Relaxed structures: Fm-3m K2Pt(111) on P42/mnm TiO2(101)

2 cells of K2Pt(111) on 2 of TiO2(101), with [10-1] along [10-1]; the film is strained by +3.0% and −0.1% in the plane and −1.3% along its normal. The learned potential PET-MAD placed the film on the substrate, for up to three pairs of terminations. DFT then relaxed up to 6 Å on each side of the interface, with the rest of the substrate held and the rest of the film rigid, and the same atoms of each slab alone.

The interface (24 K, 64 O, 12 Pt and 32 Ti atoms), relaxed in r2SCAN+rVV10:
132
Lattice="0 5.4581 0 -9.175 0 0 0 0 60.48" pbc="T T F"
O -8.214 1.795 7.805
O -3.626 1.795 7.805
O -7.845 4.523 7.806
O -3.257 4.523 7.806
Ti -8.947 0.342 8.61
Ti -4.359 0.342 8.61
Ti -7.109 3.07 8.61
Ti -2.522 3.07 8.61
O -5.978 1.435 9.25
O -1.391 1.435 9.25
O -5.492 4.165 9.251
O -0.904 4.165 9.251
O -8.252 0.213 10.283
O -3.664 0.213 10.283
O -7.805 2.943 10.283
O -3.218 2.943 10.283
Ti -6.774 1.361 10.963
Ti -2.187 1.361 10.963
Ti -4.694 4.089 10.961
Ti -0.107 4.089 10.961
O -5.501 2.569 11.752
O -0.913 2.569 11.752
O -5.969 5.298 11.752
O -1.381 5.298 11.752
O -7.771 1.347 12.72
O -3.183 1.347 12.72
O -8.284 4.076 12.722
O -3.697 4.076 12.722
Ti -4.588 2.554 13.489
Ti 0 2.554 13.489
Ti -6.881 5.283 13.489
Ti -2.294 5.283 13.489
O -5.485 0.998 14.245
O -0.898 0.998 14.245
O -5.983 3.727 14.245
O -1.396 3.727 14.245
O -8.277 2.507 15.218
O -3.689 2.507 15.218
O -7.779 5.237 15.218
O -3.192 5.237 15.218
Ti -4.588 0.952 15.974
Ti 0 0.952 15.974
Ti -6.881 3.681 15.974
Ti -2.294 3.681 15.974
O -5.983 2.125 16.73
O -1.396 2.125 16.73
O -5.485 4.854 16.73
O -0.898 4.854 16.73
O -8.277 0.905 17.704
O -3.689 0.905 17.704
O -7.779 3.634 17.704
O -3.192 3.634 17.704
Ti -6.881 2.078 18.46
Ti -2.294 2.078 18.46
Ti -4.588 4.807 18.46
Ti 0 4.807 18.46
O -5.983 0.522 19.216
O -1.396 0.522 19.216
O -5.485 3.251 19.216
O -0.898 3.251 19.216
O -7.779 2.032 20.189
O -3.192 2.032 20.189
O -8.277 4.761 20.189
O -3.689 4.761 20.189
Ti -6.881 0.476 20.946
Ti -2.294 0.476 20.946
Ti -4.588 3.205 20.946
Ti 0 3.205 20.946
O -5.47 1.664 21.719
O -0.898 1.669 21.736
O -5.989 4.394 21.729
O -1.4 4.397 21.722
O -3.198 0.439 22.695
O -7.795 0.451 22.678
O -8.269 3.176 22.687
O -3.665 3.174 22.687
Ti -6.96 4.394 23.428
Ti -4.466 1.644 23.474
Ti -9.118 1.663 23.451
Ti -2.385 4.365 23.495
O -5.948 2.803 24.132
O -5.521 0.078 24.176
O -0.908 0.057 24.163
O -1.372 2.792 24.213
O -8.245 1.576 25.173
O -3.669 1.603 25.199
O -7.789 4.296 25.175
O -3.214 4.343 25.2
Ti -6.694 2.628 25.766
Ti -4.816 5.368 25.85
Ti -0.143 5.352 25.804
Ti -2.088 2.633 25.911
O -5.61 3.959 26.648
O -1.254 1.231 26.655
O -5.888 1.256 26.658
O -0.979 3.989 26.666
K -5.893 2.611 29.028
K -1.49 5.327 28.986
Pt -2.954 2.604 30.035
Pt -7.568 5.334 30.101
K -9.048 2.602 31.069
K -4.486 5.332 31.13
K -2.976 2.599 33.278
K -7.588 5.328 33.311
Pt -9.091 2.599 34.342
Pt -4.503 5.329 34.342
K -6.022 2.597 35.393
K -1.435 5.327 35.393
K -9.106 2.598 37.564
K -4.518 5.327 37.564
Pt -6.032 2.599 38.614
Pt -1.445 5.329 38.614
K -2.964 2.597 39.666
K -7.551 5.327 39.666
K -6.047 2.598 41.836
K -1.46 5.327 41.836
Pt -2.974 2.599 42.887
Pt -7.561 5.329 42.887
K -9.081 2.597 43.938
K -4.493 5.327 43.938
K -2.989 2.598 46.109
K -7.577 5.327 46.109
Pt -9.091 2.599 47.159
Pt -4.503 5.329 47.159
K -6.022 2.598 48.192
K -1.435 5.327 48.192
K -9.11 2.606 50.349
K -4.523 5.335 50.349
Pt -6.045 2.603 51.392
Pt -1.457 5.332 51.392
K -2.98 2.604 52.488
K -7.567 5.333 52.488

The strained slab of Fm-3m K2Pt(111) alone (24 K and 12 Pt atoms), relaxed in r2SCAN+rVV10:
36
Lattice="0 5.4581 0 -9.175 0 0 0 0 38.4" pbc="T T F"
K -5.987 2.588 7.492
K -1.407 5.317 7.5
Pt -2.935 2.587 8.522
Pt -7.521 5.316 8.52
K -9.036 2.586 9.612
K -4.457 5.316 9.615
K -2.971 2.583 11.751
K -7.561 5.312 11.751
Pt -9.078 2.582 12.799
Pt -4.491 5.311 12.799
K -6.01 2.579 13.85
K -1.422 5.309 13.85
K -9.093 2.58 16.02
K -4.506 5.309 16.02
Pt -6.02 2.582 17.071
Pt -1.432 5.311 17.071
K -2.952 2.579 18.123
K -7.539 5.309 18.123
K -6.035 2.58 20.293
K -1.448 5.309 20.293
Pt -2.962 2.582 21.344
Pt -7.549 5.311 21.344
K -9.068 2.579 22.395
K -4.481 5.309 22.395
K -2.977 2.58 24.566
K -7.564 5.309 24.566
Pt -9.078 2.582 25.616
Pt -4.491 5.311 25.616
K -6.01 2.58 26.648
K -1.422 5.309 26.648
K -9.098 2.588 28.805
K -4.511 5.317 28.805
Pt -6.032 2.586 29.848
Pt -1.445 5.315 29.848
K -2.968 2.586 30.945
K -7.555 5.315 30.945
